Relaxed surfaces of GeSiCo5Ni (Pmmn)

Miller indices refer to the conventional cell with roughly a = 4.0 Å, b = 5.6 Å, c = 7.9 Å. A slab's termination, or an adsorbate's site, needn't be the most stable one. Unless it was free, the lattice is the bulk crystal's, which may come from another functional.

A (001) slab (20 Co, 4 Ge, 4 Ni and 4 Si atoms, net moment 31.9 μB), relaxed in r2SCAN:
32
Lattice="3.9466 0 0 0 5.6059 0 0 0 27.8924" pbc="T T F"
Ge 0.987 1.401 6.897
Co 2.96 2.856 7.118
Co 0.987 4.204 7.089
Co 2.96 5.552 7.118
Co 0.987 0.007 9.043
Ni 2.96 1.401 8.996
Co 0.987 2.796 9.043
Si 2.96 4.204 9.02
Co 2.96 0.009 10.949
Co 2.96 2.794 10.949
Si 0.987 1.401 10.976
Ni 0.987 4.204 10.963
Co 0.987 0.015 12.921
Co 2.96 1.401 12.938
Co 0.987 2.788 12.921
Ge 2.96 4.204 12.959
Ge 0.987 1.401 14.934
Co 2.96 2.818 14.972
Co 0.987 4.204 14.954
Co 2.96 5.591 14.972
Ni 2.96 1.401 16.93
Co 0.987 2.812 16.944
Si 2.96 4.204 16.917
Co 0.987 5.597 16.944
Co 2.96 2.81 18.849
Co 2.96 5.599 18.849
Si 0.987 1.401 18.872
Ni 0.987 4.204 18.896
Co 0.987 0.054 20.774
Co 2.96 1.401 20.804
Co 0.987 2.749 20.774
Ge 2.96 4.204 20.996

A (001) slab with O added as an adsorbate (40 Co, 8 Ge, 8 Ni, 1 O and 8 Si atoms, net moment 64.7 μB), relaxed in r2SCAN with the first 32 atoms held:
65
Lattice="3.9466 5.6059 0 -3.9466 5.6059 0 0 0 27.8924" pbc="T T F"
Ge 0.987 1.401 5.647
Ge 0.987 7.007 5.647
Co -2.96 4.204 5.839
Co 0.987 4.204 5.839
Co -0.987 2.856 5.868
Co -0.987 5.552 5.868
Co 2.96 5.552 5.868
Co -0.987 8.462 5.868
Ni -0.987 1.401 7.746
Ni -0.987 7.007 7.746
Co 0.987 2.796 7.793
Si -0.987 4.204 7.77
Si 2.96 4.204 7.77
Co -2.96 5.613 7.793
Co 0.987 5.613 7.793
Co 0.987 8.402 7.793
Si 0.987 1.401 9.726
Co -0.987 2.794 9.699
Ni -2.96 4.204 9.713
Ni 0.987 4.204 9.713
Co -0.987 5.615 9.699
Co 2.96 5.615 9.699
Si 0.987 7.007 9.726
Co -0.987 8.4 9.699
Co -0.987 1.401 11.688
Co 0.987 2.788 11.671
Ge -0.987 4.204 11.709
Ge 2.96 4.204 11.709
Co -2.96 5.621 11.671
Co 0.987 5.621 11.671
Co -0.987 7.007 11.688
Co 0.987 8.394 11.671
Co -0.982 2.822 13.712
Co -2.953 4.201 13.707
Co 0.993 4.208 13.707
Co -0.979 5.598 13.723
Co 2.964 5.587 13.712
Ge -2.949 7.007 13.686
Ge 0.989 7.007 13.701
Co -0.979 8.417 13.723
Ni -0.976 1.401 15.663
Co 0.994 2.814 15.678
Si -0.977 4.215 15.675
Co -2.953 5.595 15.678
Co 0.999 5.6 15.709
Ni -0.98 7.007 15.695
Co 0.999 8.415 15.709
Si -0.977 9.8 15.675
Si 0.986 1.401 17.581
Co -0.964 2.793 17.601
Ni -2.95 4.21 17.633
Ni 0.996 4.199 17.633
Co -0.991 5.619 17.635
Co 2.982 5.615 17.601
Si 0.991 7.007 17.63
Co -0.991 8.396 17.635
Co 1.011 2.723 19.534
Co 1.01 5.619 19.514
Co -2.935 5.686 19.534
Co 1.01 8.396 19.514
Co 2.914 7.007 19.582
Ge -0.945 4.156 19.706
Co -0.865 7.007 19.681
Ge -0.945 9.858 19.706
O -2.405 7.007 20.756

A (001) slab with O added as an adsorbate (40 Co, 8 Ge, 8 Ni, 1 O and 8 Si atoms, net moment 64.3 μB), relaxed in r2SCAN with the first 32 atoms held:
65
Lattice="3.9466 5.6059 0 -3.9466 5.6059 0 0 0 27.8924" pbc="T T F"
Ge 0.987 1.401 5.647
Ge 0.987 7.007 5.647
Co -2.96 4.204 5.839
Co 0.987 4.204 5.839
Co -0.987 2.856 5.868
Co -0.987 5.552 5.868
Co 2.96 5.552 5.868
Co -0.987 8.462 5.868
Ni -0.987 1.401 7.746
Ni -0.987 7.007 7.746
Co 0.987 2.796 7.793
Si -0.987 4.204 7.77
Si 2.96 4.204 7.77
Co -2.96 5.613 7.793
Co 0.987 5.613 7.793
Co 0.987 8.402 7.793
Si 0.987 1.401 9.726
Co -0.987 2.794 9.699
Ni -2.96 4.204 9.713
Ni 0.987 4.204 9.713
Co -0.987 5.615 9.699
Co 2.96 5.615 9.699
Si 0.987 7.007 9.726
Co -0.987 8.4 9.699
Co -0.987 1.401 11.688
Co 0.987 2.788 11.671
Ge -0.987 4.204 11.709
Ge 2.96 4.204 11.709
Co -2.96 5.621 11.671
Co 0.987 5.621 11.671
Co -0.987 7.007 11.688
Co 0.987 8.394 11.671
Ge 0.987 1.414 13.667
Co -0.985 2.83 13.734
Co 0.987 4.21 13.692
Co -0.983 5.579 13.737
Co 2.956 5.579 13.737
Ge 0.987 6.996 13.673
Co -0.988 8.436 13.734
Co 0.987 9.804 13.695
Ni -0.984 1.404 15.688
Co 0.987 2.823 15.663
Si -0.991 4.202 15.722
Co -2.96 5.589 15.653
Co 0.987 5.602 15.679
Ni -0.99 7.01 15.688
Co 0.987 8.409 15.681
Si -0.982 9.808 15.722
Si 0.987 1.402 17.555
Co -0.972 2.779 17.645
Ni 0.987 4.225 17.61
Co -1 5.63 17.639
Co 2.974 5.63 17.639
Si 0.987 7.003 17.62
Co -1.002 8.385 17.645
Ni 0.987 9.791 17.59
Co 0.987 2.86 19.518
Co -2.96 5.581 19.488
Co 0.987 5.687 19.519
Co 0.987 8.365 19.489
Ge -0.992 4.22 19.692
Ge 2.965 4.22 19.692
Co -0.968 1.417 19.783
Co -1.005 7.023 19.783
O 0.987 1.402 20.672

A (001) slab (40 Co, 8 Ge, 8 Ni and 8 Si atoms, net moment 64.5 μB), relaxed in r2SCAN with the first 32 atoms held:
64
Lattice="3.9466 5.6059 0 -3.9466 5.6059 0 0 0 27.8924" pbc="T T F"
Ge 0.987 1.401 5.647
Ge 0.987 7.007 5.647
Co -2.96 4.204 5.839
Co 0.987 4.204 5.839
Co -0.987 2.856 5.868
Co -0.987 5.552 5.868
Co 2.96 5.552 5.868
Co -0.987 8.462 5.868
Ni -0.987 1.401 7.746
Ni -0.987 7.007 7.746
Co 0.987 2.796 7.793
Si -0.987 4.204 7.77
Si 2.96 4.204 7.77
Co -2.96 5.613 7.793
Co 0.987 5.613 7.793
Co 0.987 8.402 7.793
Si 0.987 1.401 9.726
Co -0.987 2.794 9.699
Ni -2.96 4.204 9.713
Ni 0.987 4.204 9.713
Co -0.987 5.615 9.699
Co 2.96 5.615 9.699
Si 0.987 7.007 9.726
Co -0.987 8.4 9.699
Co -0.987 1.401 11.688
Co 0.987 2.788 11.671
Ge -0.987 4.204 11.709
Ge 2.96 4.204 11.709
Co -2.96 5.621 11.671
Co 0.987 5.621 11.671
Co -0.987 7.007 11.688
Co 0.987 8.394 11.671
Co -0.98 2.815 13.709
Co -2.956 4.203 13.709
Co 0.991 4.206 13.709
Co -0.983 5.598 13.72
Co 2.966 5.594 13.709
Ge -2.953 7.007 13.697
Ge 0.986 7.007 13.7
Co -0.983 8.417 13.72
Ni -0.977 1.401 15.675
Co 0.995 2.816 15.697
Si -0.979 4.203 15.662
Co -2.952 5.593 15.697
Co 0.992 5.601 15.699
Ni -0.982 7.007 15.683
Co 0.992 8.414 15.699
Si -0.979 9.812 15.662
Co -0.971 2.811 17.595
Ni -2.952 4.195 17.647
Ni 0.995 4.214 17.647
Co -0.987 5.598 17.597
Co 2.975 5.598 17.595
Si -2.955 7.007 17.623
Si 0.995 7.007 17.629
Co -0.987 8.417 17.597
Co 0.995 2.751 19.517
Co -2.951 5.658 19.517
Co 0.996 5.658 19.534
Co 0.996 8.356 19.534
Co -0.984 1.401 19.551
Co -0.968 7.007 19.551
Ge -0.979 4.204 19.74
Ge -0.979 9.811 19.74
